Relaxed crystal structures

AgS (C2/m), relaxed in optB86b-vdW:
{"group": "C2/m", "cell": {"a": 11.238, "b": 3.656, "c": 8.341, "beta": 104.2}, "sites": [["Ag", "4i", 0.0505, 0, 0.298], ["Ag", "4i", 0.3582, 0, 0.995], ["S", "4i", 0.3088, 0, 0.7003], ["S", "4i", 0.4081, 0, 0.2893]]}

AgS (C2/m), relaxed in r2SCAN+rVV10:
{"group": "C2/m", "cell": {"a": 11.355, "b": 3.625, "c": 8.322, "beta": 104.34}, "sites": [["Ag", "4i", 0.0499, 0, 0.2985], ["Ag", "4i", 0.3568, 0, 0.9947], ["S", "4i", 0.3115, 0, 0.7005], ["S", "4i", 0.4092, 0, 0.289]]}

AuS (C2/m), relaxed in optB86b-vdW:
{"group": "C2/m", "cell": {"a": 12.003, "b": 3.553, "c": 8.189, "beta": 102.96}, "sites": [["Au", "4i", 0.0363, 0, 0.298], ["Au", "4i", 0.3558, 0, 0.9842], ["S", "4i", 0.3291, 0, 0.6917], ["S", "4i", 0.4006, 0, 0.2771]]}

AgTe (C2/m), relaxed in optB86b-vdW:
{"group": "C2/m", "cell": {"a": 12.57, "b": 4.174, "c": 9.364, "beta": 112.22}, "sites": [["Ag", "4i", 0.0079, 0, 0.2676], ["Ag", "4i", 0.3243, 0, 0.9732], ["Te", "4i", 0.3448, 0, 0.6973], ["Te", "4i", 0.3693, 0, 0.2772]]}

AgSe (C2/m), relaxed in optB86b-vdW:
{"group": "C2/m", "cell": {"a": 11.588, "b": 3.867, "c": 8.602, "beta": 102.32}, "sites": [["Ag", "4i", 0.0423, 0, 0.2947], ["Ag", "4i", 0.3548, 0, 0.9933], ["Se", "4i", 0.3134, 0, 0.6962], ["Se", "4i", 0.3985, 0, 0.29]]}
